Relaxed structures from a DFT study of Mg on Ga's site at the As core of the 90° Shockley partial in GaAs (F-43m)

They can include metastable forms and reference structures, such as a clean host or a free molecule. Learned potentials proposed many of the starting structures, and made any amorphous part.

The defect in the dipole's cell (As288Ga287Mg, charge -1), relaxed in r2SCAN:
576
Lattice="19.6274 -19.6999 0.0151 21.968 19.6999 -0.0305 0 0 16.0337" pbc="T T T"
As 22.624 -13.54 0.006
Ga 18.004 -12.705 0.007
As 10.984 -10.233 0.014
As 17.971 -10.245 0.005
Ga 20.29 -9.433 0.004
As 20.322 -6.975 0.005
As 27.201 -6.995 0.002
Ga 22.639 -6.154 0.003
Ga 29.506 -6.198 0.021
Ga 8.594 -6.11 0.014
As 29.567 -3.751 0.022
As 36.214 -3.791 -0.008
As 8.5 -3.654 0.015
As 22.756 -3.695 0.001
Ga 3.805 -2.864 0.013
Ga 18.189 -2.865 0.001
Ga 25.076 -2.868 -0.004
As 18.532 -0.422 0.001
Ga 1.101 0.416 0.02
As 35.45 2.846 0
As 21.15 2.869 -0.002
As 14.363 3 -0.009
Ga 16.646 3.75 0.001
Ga 23.486 3.701 -0.002
As 30.607 6.131 0.013
As 16.715 6.184 0.008
As 23.591 6.158 -0.001
Ga 19.009 6.99 0
Ga 25.924 6.969 0.004
Ga 32.946 6.979 -0.008
As 12.133 9.41 -0.009
As 19.025 9.436 0.005
As 25.952 9.433 -0.002
Ga 14.427 10.213 0.032
Ga 21.322 10.263 -0.005
Ga 28.275 10.266 0.007
As 21.279 12.719 -0.009
As 28.245 12.73 -0.009
Ga 16.68 13.469 -0.008
Ga 23.581 13.543 -0.013
As 23.47 15.998 -0.023
Ga 18.835 16.803 -0.021
As 3.443 -0.414 0.076
Ga 7.906 0.399 0.056
Ga 30.634 3.648 0.093
As 14.395 12.652 0.08
Ga 31.878 -2.98 0.207
Ga 13.887 0.619 0.27
As 32.393 -0.607 0.686
Ga 11.643 0.61 1.301
As 34.697 -0.617 1.703
As 12.239 -3.561 1.85
Ga 12.178 -6.042 1.941
Ga 24.325 0.418 1.936
As 10.972 2.931 1.895
Ga 8.705 7.01 1.945
As 16.978 -16.813 2.006
Ga 19.282 -15.986 2.012
As 19.169 -13.533 2.009
As 26.047 -13.507 1.988
Ga 14.493 -12.706 2.011
Ga 21.474 -12.718 2.008
As 21.435 -10.265 2.006
As 28.307 -10.26 1.99
As 14.48 -10.232 2.006
Ga 30.616 -9.504 2.005
Ga 9.819 -9.379 2.026
Ga 16.811 -9.416 2.012
Ga 23.736 -9.442 2.007
As 30.601 -7.079 2.015
As 16.844 -6.952 2.018
As 23.757 -6.995 2.007
As 9.828 -6.888 2.014
Ga 26.059 -6.194 2.003
Ga 19.179 -6.146 2.012
As 26.136 -3.75 2
As 5.021 -3.667 2.024
As 19.304 -3.688 2.017
Ga 28.424 -2.952 2.008
Ga 35.077 -3.028 2.009
Ga 21.64 -2.858 2.003
Ga 14.683 -2.805 1.978
As 28.789 -0.557 1.954
As 21.967 -0.411 1.986
Ga 17.501 0.411 2.033
Ga 39.259 0.432 1.97
As 4.238 2.872 1.996
As 17.722 2.868 2.005
As 24.654 2.866 1.989
Ga 20.027 3.696 2.005
Ga 27.039 3.653 1.998
Ga 34.172 3.66 1.998
Ga 6.492 3.753 1.959
Ga 13.215 3.819 1.969
As 27.102 6.13 2
As 34.138 6.14 1.987
As 13.273 6.237 2.003
As 20.134 6.152 2.004
Ga 29.448 6.949 2.034
Ga 15.577 6.984 2.011
Ga 22.444 6.983 2.003
As 15.582 9.419 2.027
As 22.475 9.443 2.001
As 29.466 9.439 2.011
Ga 17.871 10.242 2.009
Ga 24.791 10.269 2
As 17.827 12.689 2.007
As 24.761 12.731 1.994
Ga 20.111 13.526 1.995
Ga 27.077 13.572 1.999
As 19.997 15.979 1.982
Ga 22.276 16.817 1.978
As 21.949 19.274 1.982
Ga 32.877 -6.269 2.124
Ga 7.342 -2.788 2.062
As 15.21 -0.396 2.06
Ga 4.646 0.424 2.063
As 31.817 2.874 2.095
As 7.029 -0.336 2.201
As 32.817 -3.838 2.264
Mg 31.056 0.47 2.579
As 11.755 -0.358 3.632
Ga 35.648 0.417 3.846
Ga 11.19 -2.745 3.911
As 38.05 -0.424 3.908
Ga 27.649 0.36 3.875
Ga 9.86 3.801 3.924
As 9.848 6.231 3.942
As 20.438 -16.824 4.014
Ga 22.73 -15.996 4.018
As 15.679 -13.537 4.01
As 22.618 -13.546 4.013
Ga 17.999 -12.717 4.012
Ga 24.909 -12.725 4.007
As 17.971 -10.257 4.011
As 24.863 -10.281 4.009
As 10.985 -10.244 4.025
Ga 27.159 -9.482 4
Ga 13.308 -9.374 4.003
Ga 20.289 -9.442 4.011
As 27.153 -7.053 4.009
As 20.323 -6.985 4.011
As 13.324 -6.887 3.982
Ga 29.462 -6.33 4.02
Ga 22.636 -6.158 4.009
Ga 15.681 -6.102 4.02
Ga 8.672 -5.995 4.025
As 29.432 -3.923 4.008
As 36.225 -3.764 4.027
As 22.751 -3.703 4.006
As 15.776 -3.637 4.03
As 8.697 -3.488 4.029
Ga 3.779 -2.876 4.016
Ga 25.065 -2.881 4
Ga 18.159 -2.847 4.019
As 3.439 -0.421 4.014
As 25.333 -0.43 3.98
Ga 1.121 0.42 3.99
Ga 14.054 0.397 4.047
Ga 20.872 0.419 4.025
As 28.194 2.799 4.011
As 14.289 2.87 3.957
As 21.164 2.869 4.004
As 35.412 2.871 3.98
As 7.575 2.998 3.988
Ga 16.585 3.683 4.003
Ga 23.501 3.696 3.994
Ga 37.747 3.7 3.974
As 16.685 6.137 4.013
As 23.605 6.16 4
Ga 12.139 7.016 4.004
Ga 18.985 6.96 4.006
Ga 25.939 6.981 3.999
Ga 32.95 6.964 4.002
As 12.129 9.442 4.012
As 19.013 9.412 4.007
As 25.975 9.454 3.999
Ga 14.438 10.198 4.037
Ga 21.31 10.249 4.004
Ga 28.303 10.305 4.007
As 21.269 12.705 3.998
As 28.306 12.79 3.997
Ga 16.681 13.486 4.019
Ga 23.57 13.531 3.994
As 23.451 15.986 3.984
Ga 18.837 16.826 3.976
As 18.522 -0.405 4.077
Ga 30.632 3.633 4.086
As 30.605 6.12 4.074
As 14.417 12.625 4.076
Ga 31.628 -3.021 4.304
Ga 8.07 0.609 4.287
As 31.081 -0.661 4.934
Ga 10.308 0.601 5.325
As 28.773 -0.65 5.804
As 34.749 -0.477 5.915
Ga 39.238 0.418 5.916
As 10.943 2.922 5.905
As 16.958 -16.823 6.01
Ga 19.269 -15.998 6.016
As 19.161 -13.542 6.019
As 26.045 -13.506 6.025
Ga 14.508 -12.699 6.013
Ga 21.468 -12.726 6.019
As 21.428 -10.271 6.018
As 28.309 -10.264 6.004
As 14.484 -10.23 6.003
Ga 23.73 -9.45 6.011
Ga 30.61 -9.486 6.033
Ga 9.818 -9.384 6.028
Ga 16.815 -9.421 6.013
As 30.603 -7.06 6.043
As 16.852 -6.962 6.009
As 23.746 -7.003 6.016
As 9.826 -6.893 6.027
Ga 19.185 -6.152 6.014
Ga 26.05 -6.216 6.015
Ga 12.173 -6.045 6.007
As 26.1 -3.775 6.019
As 4.996 -3.697 6.011
As 19.311 -3.697 6.011
As 12.226 -3.559 6.005
Ga 28.395 -3.053 6.003
Ga 21.647 -2.866 6.013
Ga 35.067 -2.94 6.015
Ga 7.302 -2.808 6.011
As 21.981 -0.42 6.022
Ga 24.3 0.432 6.001
As 4.234 2.877 6.01
As 17.701 2.864 6.012
As 24.639 2.876 6.005
Ga 13.234 3.712 5.97
Ga 20.021 3.684 6.005
Ga 27.009 3.677 5.984
Ga 34.235 3.688 6.03
Ga 6.499 3.754 6.017
As 20.129 6.144 6.009
As 27.089 6.147 6.009
As 13.259 6.161 5.992
As 34.156 6.155 6.005
Ga 8.71 6.999 5.964
Ga 15.557 6.958 6.017
Ga 22.442 6.972 6.003
Ga 29.426 6.982 6.046
As 15.575 9.4 6.038
As 22.472 9.431 6.005
As 29.457 9.459 6.022
Ga 17.869 10.22 6.011
Ga 24.787 10.254 6.002
As 17.836 12.666 6.008
As 24.751 12.714 5.996
Ga 20.112 13.53 5.999
Ga 27.065 13.549 5.994
As 19.998 15.988 5.983
Ga 22.281 16.826 5.986
As 21.967 19.286 5.959
Ga 32.902 -6.305 6.101
Ga 14.638 -2.777 6.057
As 6.748 -0.399 6.092
Ga 4.467 0.414 6.051
Ga 17.324 0.42 6.073
As 31.918 2.817 6.149
As 32.868 -3.88 6.185
As 14.93 -0.328 6.197
Ga 32.522 0.419 6.524
As 10.196 -0.385 7.635
Ga 10.811 -2.771 7.911
Ga 27.879 0.4 7.913
Ga 35.92 0.384 7.866
Ga 9.874 3.769 7.925
As 20.431 -16.825 8.022
Ga 22.722 -15.997 8.024
As 15.679 -13.531 8.022
As 22.624 -13.54 8.023
Ga 18 -12.71 8.025
Ga 24.907 -12.681 8.016
As 10.98 -10.249 8.035
As 17.968 -10.25 8.023
As 24.879 -10.238 8.017
Ga 13.313 -9.412 8.012
Ga 20.287 -9.435 8.023
Ga 27.184 -9.44 8.008
As 20.32 -6.977 8.024
As 27.202 -6.993 8.019
As 13.352 -6.939 7.989
Ga 22.638 -6.155 8.022
Ga 29.508 -6.204 8.041
Ga 8.592 -6.11 8.032
Ga 15.701 -6.137 8.017
As 36.223 -3.795 8.002
As 8.499 -3.655 8.032
As 15.828 -3.681 8.012
As 22.754 -3.696 8.024
As 29.563 -3.749 8.037
Ga 3.805 -2.864 8.027
Ga 18.187 -2.867 8.019
Ga 25.073 -2.868 8.018
As 18.531 -0.423 8.019
As 25.487 -0.425 7.952
As 38.221 -0.437 7.957
Ga 1.103 0.415 8.03
Ga 20.852 0.42 8.005
As 28.191 2.843 7.985
As 35.447 2.824 8.014
As 7.63 2.879 7.997
As 21.151 2.869 8.013
As 14.363 3 8.008
Ga 16.646 3.749 8.017
Ga 23.488 3.702 8.007
Ga 37.755 3.709 7.999
As 30.603 6.106 8.043
As 9.843 6.202 7.962
As 16.715 6.184 8.022
As 23.589 6.158 8.013
Ga 12.141 6.976 7.994
Ga 19.009 6.989 8.015
Ga 25.922 6.967 8.014
Ga 32.94 6.959 8.01
As 12.135 9.406 8.006
As 19.025 9.436 8.019
As 25.951 9.431 8.012
Ga 14.433 10.197 8.047
Ga 21.322 10.263 8.009
Ga 28.273 10.266 8.026
As 21.279 12.718 8.004
As 28.244 12.73 8.009
Ga 16.686 13.463 8.008
Ga 23.582 13.542 8.002
As 23.47 15.998 7.99
Ga 18.844 16.798 7.993
As 3.444 -0.414 8.09
Ga 7.906 0.399 8.072
Ga 30.594 3.616 8.091
As 14.407 12.632 8.093
Ga 31.878 -3.021 8.237
Ga 13.887 0.619 8.285
As 32.449 -0.635 8.787
Ga 11.643 0.61 9.317
As 34.746 -0.622 9.766
As 12.237 -3.564 9.867
As 10.972 2.931 9.911
As 16.985 -16.815 10.022
Ga 19.287 -15.985 10.028
As 19.171 -13.532 10.026
As 26.047 -13.508 10.005
Ga 14.47 -12.744 10.029
Ga 21.477 -12.715 10.024
As 14.465 -10.26 10.023
As 21.44 -10.26 10.023
As 28.308 -10.261 10.007
Ga 30.618 -9.512 10.021
Ga 9.816 -9.385 10.043
Ga 16.799 -9.432 10.029
Ga 23.742 -9.434 10.024
As 30.607 -7.087 10.03
As 16.837 -6.963 10.035
As 23.769 -6.982 10.024
As 9.826 -6.892 10.03
Ga 19.174 -6.152 10.03
Ga 26.075 -6.176 10.021
Ga 12.175 -6.045 9.958
As 5.02 -3.666 10.04
As 19.3 -3.692 10.036
As 26.165 -3.72 10.019
Ga 35.109 -3.044 10.03
Ga 21.637 -2.859 10.024
Ga 28.472 -2.937 10.037
Ga 14.681 -2.806 9.995
As 28.787 -0.48 9.977
As 21.965 -0.411 10.008
Ga 17.498 0.412 10.049
Ga 24.321 0.422 9.958
Ga 39.275 0.431 9.977
As 4.238 2.872 10.013
As 17.722 2.869 10.022
As 24.644 2.869 10.007
Ga 34.155 3.569 10.02
Ga 20.028 3.697 10.021
Ga 27.021 3.663 10.016
Ga 6.493 3.752 9.975
Ga 13.215 3.818 9.986
As 27.094 6.135 10.017
As 34.101 6.074 10.007
As 13.274 6.235 10.019
As 20.133 6.152 10.02
Ga 8.706 7.008 9.962
Ga 15.579 6.979 10.029
Ga 22.442 6.984 10.019
As 15.586 9.412 10.046
As 22.474 9.443 10.017
As 29.463 9.434 10.028
Ga 17.873 10.238 10.025
Ga 24.79 10.267 10.016
As 17.832 12.685 10.023
As 24.76 12.73 10.01
Ga 20.116 13.522 10.011
Ga 27.075 13.574 10.015
As 20.003 15.975 9.997
Ga 22.282 16.815 9.993
As 21.959 19.272 9.994
Ga 32.892 -6.307 10.137
Ga 7.341 -2.788 10.078
As 15.208 -0.397 10.076
Ga 4.645 0.423 10.078
Ga 29.441 6.944 10.055
As 7.029 -0.336 10.217
As 31.708 2.771 10.15
As 32.855 -3.878 10.264
Ga 31.032 0.392 10.489
As 11.753 -0.358 11.647
Ga 11.188 -2.745 11.927
As 38.092 -0.428 11.924
Ga 27.654 0.396 11.939
Ga 35.715 0.417 11.887
Ga 9.859 3.8 11.94
As 20.441 -16.823 12.03
Ga 22.732 -15.995 12.035
As 15.678 -13.54 12.028
As 22.62 -13.545 12.029
Ga 18 -12.717 12.028
Ga 24.911 -12.723 12.023
As 10.981 -10.257 12.039
As 17.972 -10.257 12.028
As 24.866 -10.277 12.025
Ga 27.162 -9.48 12.016
Ga 13.303 -9.383 12.019
Ga 20.291 -9.44 12.027
As 20.327 -6.983 12.027
As 27.158 -7.048 12.026
As 13.321 -6.894 11.997
Ga 29.469 -6.336 12.034
Ga 22.641 -6.154 12.026
Ga 15.678 -6.106 12.036
Ga 8.671 -5.994 12.04
As 29.457 -3.924 12.026
As 22.759 -3.699 12.022
As 15.773 -3.64 12.046
As 8.696 -3.488 12.045
Ga 3.78 -2.876 12.033
Ga 25.076 -2.877 12.021
Ga 18.155 -2.848 12.035
As 3.441 -0.421 12.031
As 25.347 -0.424 11.996
Ga 1.125 0.421 12.007
Ga 20.865 0.42 12.042
As 28.159 2.823 12.046
As 14.289 2.87 11.974
As 21.162 2.871 12.023
As 35.422 2.859 12.005
As 7.575 2.998 12.005
Ga 16.585 3.682 12.02
Ga 23.498 3.7 12.017
Ga 37.755 3.701 11.988
As 16.685 6.137 12.032
As 9.848 6.23 11.959
As 23.602 6.163 12.018
Ga 32.942 6.947 12.021
Ga 12.139 7.014 12.021
Ga 18.986 6.959 12.024
Ga 25.935 6.981 12.021
As 12.131 9.439 12.029
As 19.013 9.412 12.026
As 25.973 9.454 12.017
Ga 21.31 10.248 12.022
Ga 28.3 10.308 12.021
As 21.27 12.704 12.017
As 28.303 12.792 12.012
Ga 16.689 13.478 12.037
Ga 23.571 13.53 12.012
As 23.452 15.985 12.002
Ga 18.851 16.817 11.995
As 36.239 -3.773 12.053
As 18.517 -0.405 12.093
Ga 14.052 0.397 12.063
As 30.599 6.1 12.086
Ga 14.442 10.189 12.057
As 14.425 12.615 12.099
Ga 30.583 3.609 12.155
Ga 31.668 -3.049 12.266
Ga 8.068 0.609 12.305
As 31.151 -0.645 12.793
Ga 10.307 0.6 13.342
As 28.852 -0.625 13.803
As 34.796 -0.475 13.92
Ga 39.254 0.422 13.941
As 10.943 2.922 13.922
As 16.963 -16.821 14.027
Ga 19.273 -15.996 14.032
As 19.164 -13.539 14.035
As 26.045 -13.506 14.041
Ga 14.509 -12.698 14.032
Ga 21.471 -12.723 14.035
As 21.432 -10.267 14.034
As 28.31 -10.264 14.02
As 14.485 -10.229 14.019
Ga 30.611 -9.486 14.049
Ga 9.818 -9.382 14.041
Ga 16.816 -9.42 14.03
Ga 23.734 -9.444 14.027
As 16.852 -6.961 14.025
As 23.755 -6.996 14.031
As 9.826 -6.892 14.041
Ga 19.186 -6.151 14.029
Ga 26.06 -6.204 14.032
Ga 12.173 -6.044 14.021
As 26.127 -3.759 14.033
As 4.996 -3.697 14.029
As 19.312 -3.696 14.025
As 12.225 -3.558 14.02
Ga 28.43 -3.031 14.017
Ga 21.647 -2.865 14.027
Ga 35.072 -2.939 14.033
Ga 7.302 -2.808 14.029
As 21.979 -0.419 14.033
Ga 24.298 0.434 14.017
As 4.234 2.877 14.028
As 17.7 2.864 14.03
As 24.633 2.878 14.029
Ga 13.234 3.712 13.988
Ga 20.02 3.686 14.024
Ga 27.001 3.682 14.037
Ga 34.235 3.69 14.048
Ga 6.498 3.755 14.034
As 20.128 6.145 14.028
As 13.259 6.161 14.01
As 27.088 6.151 14.032
As 34.158 6.157 14.022
Ga 8.71 6.999 13.98
Ga 15.557 6.959 14.038
Ga 22.441 6.972 14.024
As 22.472 9.432 14.024
As 29.457 9.463 14.032
Ga 17.869 10.22 14.031
Ga 24.787 10.254 14.021
As 17.837 12.665 14.031
As 24.75 12.714 14.015
Ga 20.114 13.529 14.02
Ga 27.064 13.549 14.011
As 20.001 15.987 14.008
Ga 22.283 16.825 14.006
As 21.977 19.285 13.978
As 30.604 -7.06 14.06
Ga 32.9 -6.293 14.11
Ga 14.637 -2.777 14.072
As 6.747 -0.399 14.11
Ga 4.466 0.414 14.07
Ga 17.322 0.42 14.09
Ga 29.425 6.987 14.058
As 15.574 9.401 14.062
As 32.865 -3.867 14.192
As 14.928 -0.328 14.214
As 31.918 2.813 14.161
Ga 32.568 0.415 14.475
As 10.197 -0.384 15.652
Ga 10.812 -2.77 15.928
Ga 35.926 0.402 15.889
Ga 9.875 3.77 15.942
As 20.43 -16.825 16.041
Ga 22.721 -15.997 16.041
As 15.686 -13.521 16.039
Ga 24.906 -12.681 16.033
As 24.878 -10.239 16.034
Ga 13.318 -9.402 16.027
Ga 27.183 -9.439 16.023
As 13.355 -6.931 16.004
Ga 15.704 -6.132 16.032
As 15.829 -3.678 16.027
As 25.488 -0.426 15.952
As 38.223 -0.431 15.974
Ga 20.853 0.421 16.019
Ga 27.891 0.383 15.973
As 28.221 2.835 16.011
As 7.631 2.879 16.014
Ga 37.756 3.717 16.012
As 9.843 6.204 15.979
Ga 12.141 6.98 16.011
